Relaxed structures: Pbcn W2C(101) on Pbam Pb3O4(110)

2 cells of W2C(101) on 2 of Pb3O4(110), with [10-1] along [001]; the film is strained by −1.0% and −1.9% in the plane and +1.4% along its normal. The learned potential PET-MAD placed the film on the substrate, for up to three pairs of terminations. DFT then relaxed up to 6 Å on each side of the interface, with the rest of the substrate held and the rest of the film rigid, and the same atoms of each slab alone.

The interface (28 C, 64 O, 48 Pb and 56 W atoms), relaxed in r2SCAN+rVV10:
196
Lattice="6.878 0 0 0 12.0012 0 0 0 48" pbc="T T F"
O 3.436 10.559 6.72
O 6.875 10.559 6.72
Pb 1.721 3.037 6.857
Pb 5.16 3.037 6.857
Pb 1.718 9.082 6.938
Pb 5.157 9.082 6.938
O 1.721 5.42 7.215
O 5.16 5.42 7.215
O 1.72 1.005 8.185
O 5.159 1.005 8.185
O 0.003 3.388 8.314
O 3.442 3.388 8.314
Pb 3.438 11.629 8.546
Pb 6.877 11.629 8.546
Pb 0.001 5.602 8.554
Pb 3.44 5.602 8.554
O 0 7.763 8.826
O 3.439 7.763 8.826
O 1.717 10.24 8.972
O 5.156 10.24 8.972
O 1.72 5.706 10.006
O 5.159 5.706 10.006
Pb 1.72 2.165 10.335
Pb 5.159 2.165 10.335
Pb 1.719 8.104 10.381
Pb 5.158 8.104 10.381
O 0.001 0.591 10.481
O 3.44 0.591 10.481
O 0 6.723 12.28
O 3.439 6.723 12.28
Pb 1.72 11.207 12.398
Pb 5.159 11.207 12.398
Pb 1.72 5.146 12.485
Pb 5.159 5.146 12.485
O 1.72 1.618 12.779
O 5.159 1.618 12.779
O 1.72 9.086 13.79
O 5.159 9.086 13.79
O 0 11.577 13.944
O 3.439 11.577 13.944
Pb 0 1.723 14.197
Pb 3.439 1.723 14.197
Pb 0 7.724 14.197
Pb 3.439 7.724 14.197
O 0 3.872 14.449
O 3.439 3.872 14.449
O 1.72 6.362 14.604
O 5.159 6.362 14.604
O 1.72 1.829 15.614
O 5.159 1.829 15.614
Pb 1.72 10.302 15.909
Pb 5.159 10.302 15.909
Pb 1.72 4.242 15.995
Pb 5.159 4.242 15.995
O 0 8.726 16.114
O 3.439 8.726 16.114
O 0 2.861 17.886
O 3.439 2.861 17.886
Pb 1.72 7.345 18.005
Pb 5.159 7.345 18.005
Pb 1.72 1.284 18.092
Pb 5.159 1.284 18.092
O 1.72 9.757 18.386
O 5.159 9.757 18.386
O 1.72 5.224 19.397
O 5.159 5.224 19.397
O 0 7.715 19.551
O 3.439 7.715 19.551
Pb 0 3.862 19.803
Pb 3.439 3.862 19.803
Pb 0 9.863 19.803
Pb 3.439 9.863 19.803
O 0 0.009 20.056
O 3.439 0.009 20.056
O 1.72 2.5 20.21
O 5.159 2.5 20.21
O 1.72 9.968 21.221
O 5.159 9.968 21.221
Pb 1.72 6.44 21.515
Pb 5.159 6.44 21.515
Pb 1.72 0.38 21.602
Pb 5.159 0.38 21.602
O 0 4.864 21.721
O 3.439 4.864 21.721
Pb 2.538 3.426 23.497
O 3.332 11.101 23.521
Pb 1.734 9.539 23.592
O 0.042 11.02 23.81
Pb 5.774 3.429 23.857
O 1.879 5.535 23.912
O 5.222 5.946 23.892
Pb 5.117 9.607 23.991
O 0.777 2.447 24.52
Pb 0.066 6.42 25.179
Pb 3.243 0.409 25.423
Pb 3.495 6.225 25.394
O 5.058 1.79 25.655
Pb 6.781 0.248 25.755
O 3.134 3.859 25.771
O 4.857 11.013 25.88
O 6.22 4.415 25.968
O 2.918 8.793 26.042
O 6.129 8.594 26.346
Pb 1.165 3.204 26.754
Pb 4.688 3.333 27.24
Pb 4.49 9.445 27.429
O 1.772 10.863 27.54
O 1.548 5.417 27.557
Pb 1.16 8.57 27.564
O 3.717 0.995 28.425
O 3.68 7.024 28.483
O 1.122 1.223 28.917
W 2.318 11.745 29.011
W 2.356 5.782 29.123
C 5.982 5.548 30.147
W 4.57 1.046 30.175
C 2.436 4.035 30.222
W 4.628 7.085 30.202
C 5.935 11.531 30.197
W 4.541 4.04 30.297
W 4.514 10.017 30.286
C 2.436 10.069 30.256
W 0.46 1.016 30.736
W 0.533 6.941 30.806
W 0.479 4.146 30.863
W 0.472 10.151 30.862
W 2.67 11.636 31.842
W 2.769 2.701 31.885
W 2.719 5.595 31.889
W 2.765 8.684 31.876
C 4.115 1.089 32.202
C 0.702 2.541 32.171
C 4.143 7.085 32.2
C 0.704 8.553 32.172
W 5.51 2.607 32.471
W 5.592 5.588 32.473
W 5.524 8.627 32.481
W 5.56 11.594 32.478
W 0.794 1.079 33.649
W 0.873 4.072 33.65
W 0.814 7.078 33.63
W 0.874 10.08 33.647
C 2.248 11.62 33.932
C 5.692 4.072 33.958
C 2.256 5.606 33.955
C 5.694 10.08 33.966
W 3.626 4.057 34.24
W 3.621 10.073 34.233
W 3.697 1.079 34.267
W 3.711 7.078 34.263
W 5.888 2.59 35.442
W 5.82 5.585 35.416
W 5.888 8.59 35.442
W 5.82 11.585 35.416
C 0.38 1.056 35.725
C 3.834 2.605 35.723
C 0.38 7.056 35.725
C 3.834 8.605 35.723
W 1.772 2.598 35.99
W 1.83 5.589 36.026
W 1.772 8.599 35.99
W 1.83 11.59 36.026
W 3.93 1.068 37.169
W 4.003 4.056 37.218
W 3.93 7.069 37.169
W 4.003 10.056 37.218
C 1.955 4.078 37.505
C 5.37 5.609 37.503
C 1.955 10.079 37.505
C 5.37 11.609 37.503
W 6.784 4.093 37.739
W 6.784 10.094 37.739
W 6.806 1.097 37.787
W 6.806 7.098 37.787
W 2.162 2.603 39.034
W 2.121 5.609 39.026
W 2.162 8.604 39.034
W 2.121 11.61 39.026
C 0.076 2.598 39.231
C 0.076 8.599 39.231
C 3.52 1.078 39.369
W 4.885 2.588 39.44
C 3.52 7.079 39.369
W 4.885 8.589 39.44
W 4.975 5.628 39.569
W 4.975 11.629 39.569
W 0.311 0.908 40.496
W 0.311 6.908 40.496
W 0.083 4.079 40.644
W 0.083 10.079 40.644
W 2.981 4.103 41.004
W 2.981 10.104 41.004
C 4.997 3.989 41.063
C 4.997 9.99 41.063
C 1.538 5.486 41.215
C 1.538 11.487 41.215

The strained slab of Pbcn W2C(101) alone (28 C and 56 W atoms), relaxed in r2SCAN+rVV10:
84
Lattice="6.878 0 0 0 12.0012 0 0 0 25.6" pbc="T T F"
W 2.478 5.966 6.868
W 2.478 11.966 6.868
C 6.029 5.585 7.544
C 6.029 11.586 7.544
W 4.629 1.075 7.706
C 2.513 4.113 7.685
W 4.629 7.076 7.706
C 2.513 10.113 7.685
W 4.612 4.072 7.82
W 4.612 10.072 7.82
W 0.546 0.956 8.345
W 0.513 4.204 8.332
W 0.546 6.957 8.345
W 0.513 10.205 8.332
W 2.771 2.715 9.317
W 2.771 8.715 9.317
W 2.719 5.651 9.385
W 2.719 11.652 9.385
C 4.159 1.141 9.696
C 0.709 2.605 9.669
C 4.159 7.142 9.696
C 0.709 8.606 9.669
W 5.514 2.695 9.948
W 5.514 8.696 9.948
W 5.618 5.65 10.002
W 5.618 11.651 10.002
W 0.828 1.135 11.143
W 0.828 7.136 11.143
W 0.882 4.106 11.157
W 0.882 10.107 11.157
C 5.698 4.117 11.456
C 2.259 5.651 11.478
C 5.698 10.118 11.456
C 2.259 11.652 11.478
W 3.631 4.078 11.742
W 3.631 10.078 11.742
W 3.708 1.126 11.761
W 3.708 7.126 11.761
W 5.902 2.626 12.949
W 5.835 5.621 12.924
W 5.902 8.627 12.949
W 5.835 11.621 12.924
C 0.395 1.092 13.232
C 3.848 2.641 13.23
C 0.395 7.093 13.232
C 3.848 8.642 13.23
W 1.787 2.635 13.497
W 1.845 5.626 13.533
W 1.787 8.635 13.497
W 1.845 11.626 13.533
W 3.945 1.105 14.676
W 4.017 4.092 14.726
W 3.945 7.105 14.676
W 4.017 10.092 14.726
C 1.97 4.115 15.013
C 5.384 5.645 15.01
C 1.97 10.115 15.013
C 5.384 11.646 15.01
W 6.799 4.129 15.246
W 6.799 10.13 15.246
W 6.821 1.133 15.294
W 6.821 7.134 15.294
W 2.177 2.639 16.541
W 2.136 5.646 16.534
W 2.177 8.64 16.541
W 2.136 11.646 16.534
C 0.091 2.634 16.738
C 0.091 8.635 16.738
C 3.535 1.115 16.876
W 4.899 2.624 16.948
C 3.535 7.115 16.876
W 4.899 8.625 16.948
W 4.989 5.664 17.076
W 4.989 11.665 17.076
W 0.326 0.944 18.003
W 0.326 6.945 18.003
W 0.098 4.115 18.151
W 0.098 10.116 18.151
W 2.996 4.14 18.512
W 2.996 10.14 18.512
C 5.011 4.025 18.57
C 5.011 10.026 18.57
C 1.552 5.523 18.722
C 1.552 11.523 18.722

The interface (28 C, 64 O, 48 Pb and 56 W atoms), relaxed in r2SCAN+rVV10:
196
Lattice="6.878 0 0 0 12.0012 0 0 0 48" pbc="T T F"
O 3.436 10.559 6.911
O 6.875 10.559 6.911
Pb 1.721 3.037 7.047
Pb 5.16 3.037 7.047
Pb 1.718 9.082 7.128
Pb 5.157 9.082 7.128
O 1.721 5.42 7.405
O 5.16 5.42 7.405
O 1.72 1.005 8.376
O 5.159 1.005 8.376
O 0.003 3.388 8.504
O 3.442 3.388 8.504
Pb 0.001 5.602 8.744
Pb 3.44 5.602 8.744
Pb 3.438 11.629 8.736
Pb 6.877 11.629 8.736
O 0 7.763 9.016
O 3.439 7.763 9.016
O 1.717 10.24 9.162
O 5.156 10.24 9.162
O 1.72 5.706 10.196
O 5.159 5.706 10.196
Pb 1.72 2.165 10.525
Pb 5.159 2.165 10.525
Pb 1.719 8.104 10.572
Pb 5.158 8.104 10.572
O 0.001 0.591 10.671
O 3.44 0.591 10.671
O 0 6.723 12.47
O 3.439 6.723 12.47
Pb 1.72 11.207 12.589
Pb 5.159 11.207 12.589
Pb 1.72 5.146 12.675
Pb 5.159 5.146 12.675
O 1.72 1.618 12.97
O 5.159 1.618 12.97
O 1.72 9.086 13.98
O 5.159 9.086 13.98
O 0 11.577 14.135
O 3.439 11.577 14.135
Pb 0 1.723 14.387
Pb 3.439 1.723 14.387
Pb 0 7.724 14.387
Pb 3.439 7.724 14.387
O 0 3.872 14.64
O 3.439 3.872 14.64
O 1.72 6.362 14.794
O 5.159 6.362 14.794
O 1.72 1.829 15.805
O 5.159 1.829 15.805
Pb 1.72 10.302 16.099
Pb 5.159 10.302 16.099
Pb 1.72 4.242 16.186
Pb 5.159 4.242 16.186
O 0 8.726 16.304
O 3.439 8.726 16.304
O 0 2.861 18.077
O 3.439 2.861 18.077
Pb 1.72 7.345 18.195
Pb 5.159 7.345 18.195
Pb 1.72 1.284 18.282
Pb 5.159 1.284 18.282
O 1.72 9.757 18.576
O 5.159 9.757 18.576
O 1.72 5.224 19.587
O 5.159 5.224 19.587
O 0 7.715 19.741
O 3.439 7.715 19.741
Pb 0 3.862 19.994
Pb 3.439 3.862 19.994
Pb 0 9.863 19.994
Pb 3.439 9.863 19.994
O 0 0.009 20.246
O 3.439 0.009 20.246
O 1.72 2.5 20.401
O 5.159 2.5 20.401
O 1.72 9.968 21.411
O 5.159 9.968 21.411
Pb 1.72 6.44 21.706
Pb 5.159 6.44 21.706
Pb 1.72 0.38 21.792
Pb 5.159 0.38 21.792
O 0 4.864 21.911
O 3.439 4.864 21.911
Pb 3.043 3.561 23.823
O 6.784 11.06 23.795
Pb 1.695 9.515 23.927
O 3.381 11.043 23.931
Pb 6.508 2.85 24.048
Pb 5.085 9.551 23.983
O 4.993 4.486 24.226
O 2.165 5.603 24.32
Pb 0.022 6.052 24.98
O 1.335 1.477 25.634
O 5.333 1.477 25.575
Pb 3.674 5.962 25.947
Pb 6.811 11.9 25.875
O 0.119 4.031 26.001
O 1.484 10.444 26.029
Pb 3.343 0.009 26.077
O 3.162 8.282 26.153
O 5.226 10.515 26.212
O 3.23 3.63 26.278
O 6.596 7.932 26.407
Pb 1.516 2.946 27.324
Pb 5.141 3.083 27.305
Pb 1.463 8.719 27.432
Pb 4.917 8.735 27.584
O 1.612 5.986 27.94
O 0.611 0.014 28.171
O 4.955 6.071 28.547
O 4.387 1.21 29.128
W 1.64 5.82 29.714
W 1.318 11.833 29.799
C 2.906 10.472 29.949
C 3.036 4.353 30.048
C 6.412 2.836 30.063
C 6.402 8.869 30.111
W 1.504 2.893 30.168
W 4.467 5.856 30.228
W 1.504 8.898 30.182
W 4.476 2.926 30.503
W 4.428 9.043 30.488
W 4.311 11.915 30.485
W 6.545 4.438 31.534
W 6.492 10.47 31.542
W 6.588 7.353 31.624
W 6.627 1.419 31.695
C 4.533 7.391 31.785
C 4.564 1.402 31.918
C 1.138 5.874 31.928
C 1.11 11.872 31.964
W 2.516 7.407 32.133
W 2.495 1.395 32.195
W 2.543 4.409 32.221
W 2.542 10.412 32.2
W 4.667 5.908 33.345
W 4.732 2.891 33.375
W 4.738 8.843 33.373
W 4.67 11.887 33.365
C 6.118 4.436 33.615
C 2.679 8.866 33.648
C 6.11 10.411 33.625
C 2.677 2.873 33.663
W 0.613 2.887 33.949
W 0.612 8.866 33.947
W 0.699 5.866 33.992
W 0.689 11.852 34.004
W 2.888 1.392 35.146
W 2.821 4.387 35.12
W 2.888 7.393 35.146
W 2.821 10.388 35.12
C 0.834 1.407 35.427
C 4.258 5.859 35.429
C 0.834 7.408 35.427
C 4.258 11.859 35.429
W 5.651 1.401 35.694
W 5.708 4.392 35.73
W 5.651 7.402 35.694
W 5.708 10.393 35.73
W 1.009 2.867 36.929
W 0.937 5.882 36.886
W 1.009 8.867 36.929
W 0.937 11.883 36.886
C 5.825 2.877 37.169
C 2.369 4.412 37.23
C 5.825 8.877 37.169
C 2.369 10.413 37.23
W 3.768 2.881 37.456
W 3.815 5.88 37.496
W 3.768 8.882 37.456
W 3.815 11.881 37.496
W 6.003 1.43 38.701
W 5.929 4.365 38.673
W 6.003 7.43 38.701
W 5.929 10.366 38.673
C 0.506 5.856 38.944
C 0.506 11.857 38.944
C 3.951 1.407 38.964
C 3.951 7.408 38.964
W 1.917 1.393 39.206
W 1.917 7.393 39.206
W 1.98 4.41 39.342
W 1.98 10.41 39.342
W 4.193 5.743 40.24
W 4.193 11.744 40.24
W 4.032 2.973 40.35
W 4.032 8.974 40.35
W 0.071 2.756 40.807
C 2.062 2.836 40.813
W 0.071 8.757 40.807
C 2.062 8.837 40.813
W 6.788 5.894 40.862
W 6.788 11.895 40.862
C 5.507 4.282 41.035
C 5.507 10.282 41.035

The strained slab of Pbcn W2C(101) alone (28 C and 56 W atoms), relaxed in r2SCAN+rVV10:
84
Lattice="6.878 0 0 0 12.0012 0 0 0 25.6" pbc="T T F"
C 2.971 4.271 7.099
C 2.971 10.271 7.099
C 6.361 2.821 7.383
W 1.735 5.908 7.392
C 6.361 8.822 7.383
W 1.735 11.909 7.392
W 1.485 2.823 7.469
W 1.485 8.824 7.469
W 4.417 2.957 7.861
W 4.417 8.957 7.861
W 4.291 5.707 8.015
W 4.291 11.707 8.015
W 6.506 4.431 8.901
W 6.506 10.432 8.901
W 6.542 1.407 8.99
W 6.542 7.408 8.99
C 4.501 1.394 9.25
C 1.091 5.869 9.292
C 4.501 7.394 9.25
C 1.091 11.87 9.292
W 2.561 4.375 9.527
W 2.561 10.375 9.527
W 2.459 1.44 9.552
W 2.459 7.441 9.552
W 4.701 2.868 10.747
W 4.663 5.891 10.737
W 4.701 8.869 10.747
W 4.663 11.892 10.737
C 2.64 2.88 11.047
C 6.097 4.406 10.987
C 2.64 8.881 11.047
C 6.097 10.407 10.987
W 0.573 2.86 11.339
W 0.662 5.868 11.34
W 0.573 8.861 11.339
W 0.662 11.868 11.34
W 2.845 1.388 12.523
W 2.777 4.383 12.497
W 2.845 7.388 12.523
W 2.777 10.383 12.497
C 0.791 1.403 12.804
C 4.215 5.854 12.806
C 0.791 7.404 12.804
C 4.215 11.855 12.806
W 5.608 1.397 13.071
W 5.665 4.388 13.107
W 5.608 7.397 13.071
W 5.665 10.388 13.107
W 0.965 2.862 14.306
W 0.894 5.878 14.264
W 0.965 8.863 14.306
W 0.894 11.879 14.264
C 5.782 2.872 14.546
C 5.782 8.873 14.546
C 2.325 4.408 14.607
C 2.325 10.409 14.607
W 3.725 2.877 14.833
W 3.725 8.878 14.833
W 3.772 5.876 14.873
W 3.772 11.876 14.873
W 5.886 4.361 16.05
W 5.886 10.361 16.05
W 5.96 1.425 16.078
W 5.96 7.426 16.078
C 3.908 1.403 16.341
C 0.463 5.852 16.321
C 3.908 7.404 16.341
C 0.463 11.853 16.321
W 1.873 1.388 16.583
W 1.873 7.389 16.583
W 1.937 4.405 16.719
W 1.937 10.406 16.719
W 4.149 5.739 17.617
W 4.149 11.739 17.617
W 3.989 2.969 17.728
W 3.989 8.97 17.728
W 0.028 2.752 18.184
C 2.019 2.832 18.19
W 6.745 5.89 18.24
W 0.028 8.752 18.184
C 2.019 8.832 18.19
W 6.745 11.89 18.24
C 5.463 4.277 18.412
C 5.463 10.278 18.412

The interface (28 C, 64 O, 48 Pb and 56 W atoms), relaxed in r2SCAN+rVV10:
196
Lattice="6.878 0 0 0 12.0012 0 0 0 48" pbc="T T F"
O 3.436 10.559 6.691
O 6.875 10.559 6.691
Pb 1.721 3.037 6.827
Pb 5.16 3.037 6.827
Pb 1.718 9.082 6.908
Pb 5.157 9.082 6.908
O 1.721 5.42 7.185
O 5.16 5.42 7.185
O 1.72 1.005 8.156
O 5.159 1.005 8.156
O 0.003 3.388 8.284
O 3.442 3.388 8.284
Pb 0.001 5.602 8.524
Pb 3.44 5.602 8.524
Pb 3.438 11.629 8.516
Pb 6.877 11.629 8.516
O 0 7.763 8.796
O 3.439 7.763 8.796
O 1.717 10.24 8.943
O 5.156 10.24 8.943
O 1.72 5.706 9.976
O 5.159 5.706 9.976
Pb 1.72 2.165 10.305
Pb 5.159 2.165 10.305
Pb 1.719 8.104 10.352
Pb 5.158 8.104 10.352
O 0.001 0.591 10.451
O 3.44 0.591 10.451
O 0 6.723 12.25
O 3.439 6.723 12.25
Pb 1.72 11.207 12.369
Pb 5.159 11.207 12.369
Pb 1.72 5.146 12.456
Pb 5.159 5.146 12.456
O 1.72 1.618 12.75
O 5.159 1.618 12.75
O 1.72 9.086 13.761
O 5.159 9.086 13.761
O 0 11.577 13.915
O 3.439 11.577 13.915
Pb 0 1.723 14.167
Pb 3.439 1.723 14.167
Pb 0 7.724 14.167
Pb 3.439 7.724 14.167
O 0 3.872 14.42
O 3.439 3.872 14.42
O 1.72 6.362 14.574
O 5.159 6.362 14.574
O 1.72 1.829 15.585
O 5.159 1.829 15.585
Pb 1.72 10.302 15.879
Pb 5.159 10.302 15.879
Pb 1.72 4.242 15.966
Pb 5.159 4.242 15.966
O 0 8.726 16.084
O 3.439 8.726 16.084
O 0 2.861 17.857
O 3.439 2.861 17.857
Pb 1.72 7.345 17.975
Pb 5.159 7.345 17.975
Pb 1.72 1.284 18.062
Pb 5.159 1.284 18.062
O 1.72 9.757 18.356
O 5.159 9.757 18.356
O 1.72 5.224 19.367
O 5.159 5.224 19.367
O 0 7.715 19.521
O 3.439 7.715 19.521
Pb 0 3.862 19.774
Pb 3.439 3.862 19.774
Pb 0 9.863 19.774
Pb 3.439 9.863 19.774
O 0 0.009 20.026
O 3.439 0.009 20.026
O 1.72 2.5 20.181
O 5.159 2.5 20.181
O 1.72 9.968 21.192
O 5.159 9.968 21.192
Pb 1.72 6.44 21.486
Pb 5.159 6.44 21.486
Pb 1.72 0.38 21.573
Pb 5.159 0.38 21.573
O 0 4.864 21.691
O 3.439 4.864 21.691
Pb 1.508 3.587 23.283
O 0.038 11.047 23.324
Pb 4.928 3.515 23.544
O 3.529 11 23.632
Pb 1.843 9.49 23.685
Pb 5.223 9.483 23.733
O 1.61 5.788 23.892
O 5.109 5.799 23.924
O 6.815 3.601 24.886
O 1.714 1.462 24.975
Pb 0.113 0.062 25.207
O 5.362 1.38 25.279
Pb 3.36 6.206 25.395
Pb 6.807 5.968 25.493
O 3.667 3.645 25.567
O 1.535 10.599 25.693
Pb 3.506 11.944 25.81
O 5.473 10.648 25.871
O 6.713 8.221 25.953
O 3.433 8.594 25.974
Pb 1.805 2.941 26.662
Pb 5.44 3.03 26.778
Pb 1.616 8.973 27.303
Pb 5.167 8.956 27.261
O 1.606 0.777 27.832
O 4.709 6.04 27.768
O 1.823 6.429 27.773
O 4.398 1.431 28.685
W 1.639 5.775 29.41
W 1.563 11.897 29.376
W 4.573 5.818 29.503
C 2.967 10.349 29.501
C 3.047 4.285 29.567
C 6.483 11.71 29.725
C 6.578 5.669 29.754
W 4.421 11.802 29.937
W 4.313 2.831 30.006
W 4.318 8.884 30.041
W 6.445 10.094 31.04
W 6.447 4.068 31.063
W 6.613 1.114 31.25
W 6.588 7.143 31.162
C 1.051 2.705 31.293
C 4.516 7.151 31.263
C 1.065 8.712 31.275
C 4.532 1.229 31.391
W 2.436 1.202 31.645
W 2.456 7.178 31.566
W 2.497 10.176 31.61
W 2.464 4.145 31.67
W 4.603 2.717 32.837
W 4.72 5.769 32.848
W 4.632 8.656 32.833
W 4.701 11.687 32.837
C 6.079 4.192 33.099
C 2.643 5.709 33.075
C 6.086 10.149 33.106
C 2.632 11.706 33.094
W 0.585 5.737 33.407
W 0.668 8.719 33.427
W 0.579 11.718 33.414
W 0.649 2.741 33.472
W 2.842 1.179 34.602
W 2.773 4.205 34.585
W 2.844 7.173 34.599
W 2.781 10.192 34.578
C 0.791 1.172 34.9
C 4.216 2.721 34.902
C 0.791 7.173 34.9
C 4.216 8.722 34.902
W 5.608 1.179 35.167
W 5.665 4.188 35.203
W 5.608 7.179 35.167
W 5.665 10.189 35.203
W 0.888 2.693 36.363
W 0.961 5.713 36.399
W 0.888 8.693 36.363
W 0.961 11.713 36.399
C 2.342 4.165 36.642
C 2.342 10.165 36.642
C 5.777 5.702 36.654
C 5.777 11.703 36.654
W 3.78 2.7 36.99
W 3.721 5.712 36.951
W 3.78 8.701 36.99
W 3.721 11.712 36.951
W 5.883 4.185 38.128
W 5.883 10.185 38.128
W 5.941 1.136 38.18
W 5.941 7.136 38.18
C 0.442 2.678 38.434
C 0.442 8.679 38.434
C 3.879 1.207 38.475
C 3.879 7.208 38.475
W 1.869 4.191 38.713
W 1.869 10.191 38.713
W 1.83 1.108 38.751
W 1.83 7.108 38.751
W 4.048 2.845 39.835
W 4.056 5.599 39.803
W 4.048 8.846 39.835
W 4.056 11.6 39.803
W 6.864 5.797 40.333
W 6.864 11.798 40.333
W 0.001 2.728 40.422
C 5.492 4.225 40.432
C 2.06 5.751 40.375
W 0.001 8.729 40.422
C 5.492 10.225 40.432
C 2.06 11.751 40.375
W 2.13 3.931 41.246
W 2.13 9.932 41.246

The strained slab of Pbcn W2C(101) alone (28 C and 56 W atoms), relaxed in r2SCAN+rVV10:
84
Lattice="6.878 0 0 0 12.0012 0 0 0 25.6" pbc="T T F"
C 3.086 4.246 6.848
C 3.086 10.247 6.848
W 1.636 5.631 7.11
C 6.505 5.726 7.069
W 1.636 11.632 7.111
C 6.505 11.727 7.069
W 4.506 5.668 7.493
W 4.506 11.669 7.493
W 4.324 2.809 7.584
W 4.324 8.809 7.584
W 6.522 4.11 8.543
W 6.522 10.111 8.543
W 6.599 1.18 8.594
W 6.599 7.18 8.594
C 1.095 2.689 8.77
C 1.095 8.69 8.77
C 4.527 1.165 8.868
C 4.527 7.166 8.868
W 2.508 4.155 9.031
W 2.508 10.156 9.031
W 2.457 1.173 9.076
W 2.458 7.173 9.076
W 4.693 2.641 10.327
W 4.714 5.686 10.325
W 4.693 8.641 10.326
W 4.714 11.687 10.325
C 6.114 4.158 10.588
C 2.648 5.681 10.564
C 6.114 10.158 10.588
C 2.648 11.681 10.564
W 0.678 2.704 10.927
W 0.604 5.728 10.869
W 0.678 8.704 10.927
W 0.604 11.728 10.869
W 2.866 1.143 12.09
W 2.787 4.162 12.051
W 2.866 7.144 12.09
W 2.787 10.163 12.051
C 0.814 1.153 12.379
C 4.238 2.702 12.381
C 0.814 7.153 12.379
C 4.238 8.702 12.381
W 5.63 1.159 12.646
W 5.63 7.16 12.646
W 5.688 4.169 12.682
W 5.688 10.169 12.682
W 0.91 2.673 13.842
W 0.91 8.674 13.842
W 0.983 5.693 13.878
W 0.983 11.694 13.878
C 2.365 4.145 14.121
C 5.799 5.683 14.133
C 2.365 10.146 14.121
C 5.799 11.683 14.133
W 3.743 5.692 14.43
W 3.743 11.693 14.43
W 3.802 2.681 14.469
W 3.802 8.681 14.469
W 5.905 4.165 15.607
W 5.905 10.165 15.607
W 5.963 1.116 15.659
W 5.963 7.117 15.659
C 0.464 2.658 15.913
C 0.464 8.659 15.913
C 3.901 1.187 15.954
C 3.901 7.188 15.954
W 1.852 1.088 16.23
W 1.891 4.171 16.191
W 1.852 7.088 16.23
W 1.891 10.171 16.191
W 4.07 2.825 17.314
W 4.078 5.58 17.282
W 4.07 8.826 17.314
W 4.078 11.58 17.282
W 0.008 5.777 17.811
W 0.008 11.778 17.811
W 0.023 2.708 17.9
C 5.514 4.205 17.911
C 2.082 5.731 17.854
W 0.023 8.709 17.9
C 5.514 10.206 17.911
C 2.082 11.732 17.854
W 2.152 3.911 18.725
W 2.152 9.912 18.725
